Relaxed structures: amorphous Si72Sc28 oxynitride with 9% N

A learned potential made each cell by melting and quenching, and set its density. DFT then relaxed only the atoms.

A cell of the glass (N4O46Sc8Si20), relaxed in r2SCAN:
78
Lattice="10.2291 0 0 0 10.2291 0 0 0 10.2291" pbc="T T T"
Si 4.47 8.34 0.484
O 7.606 2.832 0.64
O 9.505 6.979 0.612
O 4.777 2.613 0.727
Si 9.029 3.444 1.34
O 3.842 7.019 1.27
N 8.101 9.015 1.422
O 5.346 9.201 1.509
Si 6.205 2.54 1.556
O 7.003 6.514 1.654
Si 8.363 7.352 1.733
Sc 5.394 5.477 1.768
O 9.863 2.137 1.852
O 6.548 1.094 2.212
Si 6.755 9.71 2.185
O 8.837 4.498 2.464
O 6.09 3.782 2.562
Si 3.006 7.091 2.702
O 1.558 6.448 2.804
O 1.073 0.396 3.092
O 2.877 8.669 3.085
Si 0.489 1.902 3.222
O 8.762 7.216 3.424
O 1.532 3.134 3.56
O 4.097 6.256 3.561
O 6.885 9.168 3.763
Si 1.955 9.628 4.018
Sc 8.162 5.016 4.197
Si 7.49 7.806 4.383
O 6.457 6.584 4.457
O 9.9 2.18 4.637
Sc 0.776 6.61 4.579
O 2.899 0.301 4.949
Si 0.683 3.498 4.981
O 1.027 8.694 5.003
N 10.061 4.942 5.091
Sc 4.597 6.765 5.465
O 7.201 4.261 5.673
O 2.47 6.242 5.877
O 8.139 7.731 5.886
O 4.446 8.628 5.916
O 1.739 3.22 6.23
O 4.897 1.104 6.276
Si 3.789 10.1 6.258
O 9.277 10.085 6.829
Sc 0.801 9.238 7.037
Si 6.87 4.652 7.159
O 7.28 1.643 7.296
Si 5.66 1.97 7.386
N 6.22 6.311 7.426
Si 7.391 7.663 7.359
O 5.646 3.597 7.507
Si 2.125 6.24 7.465
O 6.851 9.199 7.543
Si 7.954 0.174 7.631
N 2.698 10.042 7.562
Si 1.643 3.317 7.848
O 0.958 7.308 7.793
O 1.309 4.941 8.144
O 3.607 6.338 8.134
O 8.178 4.505 8.152
O 0.387 2.441 8.31
O 8.525 7.475 8.508
O 3.076 3.156 8.636
O 5.081 1.423 8.795
Si 5.097 6.319 8.829
Sc 8.79 2.623 8.902
Sc 9.656 5.807 9.109
O 8.379 0.493 9.182
Si 2.367 10.044 9.219
O 0.784 9.649 9.254
O 5.371 7.786 9.493
Si 3.908 2.159 9.653
Sc 9.241 9.019 9.941
O 5.287 5.223 9.962
O 2.73 1.153 10.087
O 3.14 8.945 10.111
O 9.671 4.056 10.208

A cell of the glass (N5O48Sc9Si21), relaxed in r2SCAN:
83
Lattice="10.4372 0 0 0 10.4372 0 0 0 10.4372" pbc="T T T"
Si 0.603 6.523 0.066
O 6.908 7.847 0.201
O 4.68 0.874 0.275
Si 6.439 6.347 0.437
Sc 8.34 4.434 0.47
O 6.776 2.567 0.584
N 1.862 5.511 0.612
O 4.867 6.169 0.793
N 0.087 7.992 0.84
Si 7.901 1.393 1.014
Sc 5.835 9.217 1.041
Sc 2.754 0.196 1.159
N 3.591 8.795 1.299
O 7.218 0.113 1.591
O 7.156 5.522 1.703
O 8.905 2.284 2.007
Si 0.173 8.62 2.389
O 1.029 10.056 2.432
O 2.821 1.644 2.636
O 5.585 7.953 2.744
Si 3.991 8.217 2.84
Sc 5.361 5.637 2.989
O 9.124 8.813 3.092
O 4.357 3.922 3.193
O 3.399 6.716 3.347
O 0.916 7.539 3.342
O 5.267 1.495 3.569
Si 3.933 2.433 3.553
Si 9.179 2.196 3.699
O 3.571 9.249 4.021
O 9.555 0.622 4.139
Sc 1.362 0.957 4.099
Si 1.951 6.69 4.21
O 7.683 2.454 4.269
N 0.125 2.898 4.259
Si 8.605 9.71 4.321
O 7.101 10.31 4.401
O 1.41 5.236 4.529
Si 6.501 1.365 4.585
O 6.344 5.758 4.693
O 3.153 2.179 5.01
Si 0.558 4.109 5.367
Si 2.916 9.024 5.517
O 2.268 7.524 5.563
O 1.808 10.181 5.597
O 8.802 8.941 5.72
O 5.99 1.731 6.08
Si 6.647 5.731 6.236
O 9.848 4.731 6.325
Si 3.014 2.803 6.54
O 1.593 3.543 6.495
O 4.143 8.961 6.577
O 7.949 6.677 6.799
O 4.237 3.742 6.893
N 6.971 4.278 7.076
O 5.4 6.496 7.095
Si 8.161 8.329 7.078
Si 6.687 2.6 7.258
O 6.631 8.815 7.353
Si 5.159 8.124 7.523
O 8.036 1.708 7.562
O 2.779 1.64 7.693
Sc 8.899 5.118 7.937
O 0.134 1.513 8.244
O 9.181 8.578 8.275
Sc 5.081 4.679 8.406
O 5.778 2.51 8.674
Si 9.096 1.906 8.759
Si 1.652 1.632 8.856
O 3.305 5.332 8.963
O 4.587 8.085 9.008
O 8.96 3.445 9.206
O 1.338 7.418 9.246
Sc 0.232 9.055 9.49
O 1.803 3.006 9.737
O 6.901 5.32 9.653
O 1.696 0.287 9.807
O 9.685 5.706 9.994
O 8.774 1.015 10.1
Si 2.685 4.353 10.131
Sc 3.312 7.168 10.226
Si 5.289 2.282 10.252
O 4.24 3.543 10.4

A cell of the glass (N5O45Sc7Si21), relaxed in r2SCAN:
78
Lattice="10.2445 0 0 0 10.2445 0 0 0 10.2445" pbc="T T T"
Sc 5.33 6.871 0.127
O 6.113 2.8 0.348
O 3.464 7.493 0.527
O 9.12 9.272 0.631
O 0.997 7.676 0.872
O 0.045 4.129 1.269
O 4.961 5.172 1.315
Si 5.463 3.585 1.59
Si 10.188 8.636 1.677
O 4.044 2.868 1.927
Sc 2.962 5.609 1.976
O 0.841 9.657 2.545
O 7.558 5.779 2.639
O 0.357 1.906 2.664
O 9.37 7.659 2.653
Si 0.325 3.513 2.764
O 6.581 3.454 2.766
O 6.734 8.288 3.045
N 1.91 4.001 3.23
Si 7.951 7.227 3.247
Si 3.181 2.79 3.33
Si 1.089 0.714 3.487
Si 7.656 4.392 3.508
O 9.218 3.93 3.581
O 5.356 0.239 3.71
O 3.223 6.48 3.718
N 2.736 1.178 3.771
Si 6.595 9.527 4.147
O 8.113 10.163 4.139
O 4.159 3.444 4.433
Si 4.004 0.317 4.694
O 8.16 7.009 4.825
O 3.496 9.001 4.759
O 0.303 0.562 4.896
O 7.231 4.637 5.069
Si 3.085 7.481 5.062
Sc 3.099 4.73 5.359
Si 9.141 10.169 5.409
O 1.561 7.376 5.528
O 6.355 9.041 5.656
Si 7.805 5.899 5.923
N 4.443 0.937 6.194
N 3.988 6.529 6.222
O 9.475 8.838 6.193
O 8.395 0.89 6.538
O 1.486 4.872 6.87
N 9.171 5.633 6.89
O 9.891 2.899 6.968
O 6.747 6.47 7.046
Sc 0.302 7.506 7.02
O 3.723 3.671 7.168
Si 0.004 4.415 7.304
Si 5.17 6.963 7.343
Sc 6.086 10.033 7.318
Si 4.124 2.091 7.355
Si 9.215 1.617 7.736
O 5.15 8.403 8.054
O 5.628 2.028 8.173
O 0.241 0.728 8.26
O 2.945 1.468 8.343
Sc 2.918 5.394 8.302
O 1.929 7.29 8.601
O 4.792 6.001 8.682
O 7.049 4.388 8.839
Sc 8.236 5.909 8.825
O 9.328 7.681 8.776
O 7.473 9.709 8.79
O 8.18 2.097 8.885
O 10.194 4.503 8.99
Si 1.631 0.961 9.107
Si 6.734 2.842 9.097
Si 8.285 8.635 9.607
O 1.99 9.749 9.796
O 1.211 2.257 10.045
Si 2.125 8.11 10
O 7.265 7.359 10.095
Si 0.907 3.841 10.186
O 2.277 4.734 10.197

A cell of the glass (N4O46Sc8Si20), relaxed in r2SCAN:
78
Lattice="10.2291 0 0 0 10.2291 0 0 0 10.2291" pbc="T T T"
O 0.823 0.349 0.062
N 4.02 4.153 0.119
O 3.386 9.053 0.249
Si 4.433 2.547 0.406
Sc 8.352 6.948 0.469
Sc 1.478 8.652 0.489
Si 9.62 0.698 0.777
Si 2.546 4.678 0.757
O 7.209 5.18 0.929
O 1.624 3.352 1.155
O 9.051 9.493 1.376
O 9.837 6.132 1.505
O 4.277 2.066 1.945
O 7.255 7.853 1.953
N 9.706 1.806 2.107
O 2.73 5.629 2.052
O 1.134 8.625 2.375
O 7.245 0.557 2.466
Si 0.876 2.802 2.482
Si 7.124 4.7 2.479
Si 7.841 9.262 2.483
O 7.336 3.136 2.678
Si 8.189 1.809 3.014
Si 9.923 5.606 3.005
Si 3.573 1.44 3.239
O 5.858 5.378 3.205
O 3.585 10.031 3.174
O 2.031 1.996 3.343
O 0.312 4.124 3.282
O 8.297 5.476 3.405
Sc 3.919 5.954 3.564
O 5.11 7.768 3.822
Si 1.132 8.111 3.87
O 0.285 6.727 4.04
O 7.963 8.886 4.109
Sc 6.953 6.957 4.199
O 2.706 7.74 4.241
Si 3.953 8.831 4.181
O 4.557 1.79 4.465
O 8.402 1.533 4.578
O 0.711 9.275 4.945
O 3.685 4.932 5.163
O 6.25 3.434 5.614
O 4.225 9.445 5.616
Sc 7.984 0.044 5.714
Si 5.226 2.18 5.876
N 7.089 6.034 6.144
Si 0.783 9.729 6.515
N 6.09 0.9 6.688
Si 3.711 4.403 6.671
O 4.003 2.793 6.773
Si 6.535 4.557 6.752
O 6.401 8.538 6.84
O 9.553 0.2 6.947
Si 5.192 9.662 6.883
O 1.735 0.637 7.098
O 8.734 7.867 7.253
O 2.389 4.855 7.407
Si 7.25 7.195 7.371
O 1.033 8.338 7.353
O 5.042 5.012 7.474
O 0.046 5.856 7.859
Si 10.096 7.447 8.03
O 7.118 3.765 8.069
O 4.178 9.482 8.094
Sc 0.513 1.424 8.448
Si 1.154 4.812 8.431
O 0.571 3.331 8.534
Sc 6.94 1.529 8.942
O 7.048 6.673 8.909
Sc 5.945 4.713 9.541
O 9.999 7.82 9.604
Si 4.334 10.038 9.619
O 8.803 1.242 9.69
O 3.762 1.362 9.727
O 5.958 10.225 9.733
O 1.684 5.462 9.833
O 6.024 2.702 10.212

A cell of the glass (N4O46Sc8Si20), relaxed in r2SCAN:
78
Lattice="10.2291 0 0 0 10.2291 0 0 0 10.2291" pbc="T T T"
Si 3.522 3.123 0.093
O 4.199 8.702 0.204
O 2.716 4.498 0.437
O 4.942 5.908 0.429
Si 3.342 6.015 0.363
O 8.903 6.474 0.749
O 8.76 0.857 0.771
O 1.777 9.441 0.997
O 10.053 3.621 1.347
O 4.165 2.502 1.449
Sc 6.971 9.922 1.611
O 2.891 6.796 1.777
Sc 8.244 2.593 2.009
O 7.134 4.335 2.032
Si 9.012 7.216 2.129
O 8.573 8.779 2.06
Sc 0.219 9.741 2.099
Sc 3.698 8.859 2.192
O 0.372 7.539 2.441
O 1.85 2.487 2.742
Si 0.719 3.689 2.724
Si 3.4 2.022 2.787
O 6.97 1.286 2.857
Si 1.685 6.599 2.904
O 5.579 9.183 2.875
O 3.548 0.443 3.04
N 1.211 5.122 3.297
O 8.189 6.45 3.281
Si 7.212 5.171 3.431
O 9.654 2.967 3.647
O 4.431 2.611 3.934
O 2.37 7.741 3.922
O 0.85 9.901 3.924
O 5.777 5.563 4.121
Sc 5.613 0.534 4.247
N 7.665 4.249 4.858
Si 1.477 8.766 4.877
Si 9.084 3.356 5.169
O 2.652 3.646 5.44
Si 4.03 2.798 5.534
Si 6.192 4.879 5.576
O 0.247 7.927 5.558
O 6.917 0.245 5.753
O 0.028 4.179 5.902
O 8.852 2.007 6.005
O 2.563 9.209 5.997
N 4.084 1.237 6.075
O 5.197 3.757 6.138
Si 1.543 4.228 6.45
Si 8.131 0.71 6.68
O 6.322 6.033 6.676
Si 3.277 0.111 6.929
O 1.913 5.742 6.892
O 9.29 9.799 6.917
Si 9.728 8.256 6.96
O 8.472 7.329 7.343
O 1.689 3.183 7.686
O 1.962 0.502 7.928
Si 7.099 6.685 7.933
O 0.69 7.941 8.083
O 4.155 9.528 8.109
O 7.786 1.138 8.234
Si 1.383 6.394 8.3
Si 1.451 1.916 8.605
O 6.14 7.828 8.574
O 0.272 5.36 8.784
O 10.14 1.829 9.03
O 7.414 5.473 8.971
Si 5.298 9.037 9.25
N 2.588 6.859 9.347
O 4.771 3.391 9.367
Sc 2.375 8.905 9.433
Si 8.607 1.629 9.532
O 2.415 2.026 9.885
O 6.281 10.042 9.992
O 7.934 3.03 10.091
Sc 9.226 4.823 10.054
Sc 6.155 4.463 10.222

A cell of the glass (N5O45Sc7Si21), relaxed in r2SCAN:
78
Lattice="10.2445 0 0 0 10.2445 0 0 0 10.2445" pbc="T T T"
Si 6.088 4.409 0.001
Sc 1.286 2.608 0.182
O 3.462 6.613 0.333
Si 7.009 7.146 0.303
O 9.901 1.374 0.508
O 3.243 2.573 0.505
Si 9.727 8.174 0.493
O 5.663 8.005 0.631
O 0.52 4.373 0.71
O 6.606 5.647 0.943
O 5.87 3.3 1.147
O 8.355 7.597 1.145
N 7.835 0.305 1.431
Si 4.273 7.522 1.422
Si 2.035 9.76 1.37
O 5.034 0.864 1.486
Si 4.475 2.391 1.467
O 0.45 9.057 1.519
O 3.211 8.732 1.774
Si 6.38 0.334 2.314
O 1.741 0.789 2.353
Sc 9.727 0.563 2.458
O 4.693 6.678 2.761
O 4.143 3.153 2.897
Sc 5.499 4.794 3.043
O 6.05 9.228 3.111
O 6.465 1.524 3.431
O 1.35 3.747 4.022
O 8.797 0.244 4.092
Sc 2.576 2.199 4.155
O 7.012 6.235 4.452
Sc 5.937 7.945 4.54
N 6.315 3.837 4.682
O 9.028 4.39 4.655
O 0.57 6.281 4.735
Si 5.936 2.186 4.796
Si 0.385 4.658 4.922
Si 7.554 4.876 5.154
O 0.761 8.916 5.232
O 1.295 1.236 5.335
N 4.39 1.795 5.36
Si 8.079 0.179 5.494
O 4.478 7.979 5.806
O 7.184 1.531 5.858
Si 0.704 7.417 5.879
O 7.279 9.072 5.924
Si 0.677 0.028 6.144
O 0.649 4.366 6.497
O 9.305 0.172 6.611
O 2.085 7.195 6.67
O 7.711 4.904 6.844
O 3.061 3.476 6.935
O 9.66 7.43 6.892
Si 4.115 2.226 6.98
Si 3.589 7.637 7.075
O 1.292 9.986 7.609
Sc 7.34 2.579 7.702
O 5.502 2.68 7.687
Si 1.665 3.878 7.657
Sc 8.374 8.559 7.684
O 4.219 6.413 7.925
O 3.502 1.126 8.002
O 3.518 8.802 8.217
Si 8.049 5.482 8.355
O 1.01 2.673 8.496
Si 2.643 10.119 8.478
O 9.568 5.192 8.738
N 1.997 5.129 8.842
O 7.818 1.123 8.907
N 7.45 6.972 8.891
O 7.297 4.176 9.179
Si 3.548 5.716 9.216
O 4.693 4.615 9.544
O 9.187 9.288 9.608
Si 0.571 5.437 9.768
O 2.188 10.216 10.056
Si 8.574 0.581 10.204
O 0.436 7.03 10.166
